Relaxed crystal structures

AlGe2As (P2221), relaxed in r2SCAN+rVV10:
{"group": "P222_1", "cell": {"a": 5.665, "b": 5.703, "c": 5.707}, "sites": [["Ge", "2a", 0.7658, 0, 0], ["Ge", "2c", 0, 0.2611, 0.25], ["Al", "2b", 0.2518, 0.5, 0], ["As", "2d", 0.5, 0.7547, 0.25]]}

AlGe2As (Pmn21), relaxed in r2SCAN+rVV10:
{"group": "Pmn2_1", "cell": {"a": 4.002, "b": 8.047, "c": 5.677}, "sites": [["Ge", "2a", 0, 0.8831, 0], ["Ge", "2a", 0, 0.1299, 0.7484], ["Al", "2a", 0, 0.374, 0.0145], ["As", "2a", 0, 0.6253, 0.7664]]}

Al2SbAs (P-4m2), relaxed in r2SCAN+rVV10:
{"group": "P-4m2", "cell": {"a": 8.366, "c": 5.893}, "sites": [["Al", "1a", 0, 0, 0], ["Al", "1b", 0.5, 0.5, 0], ["Al", "2g", 0, 0.5, 0.0363], ["Al", "4i", 0.2646, 0.2646, 0.5], ["Sb", "4j", 0.2589, 0, 0.2511], ["As", "4k", 0.2586, 0.5, 0.249]]}
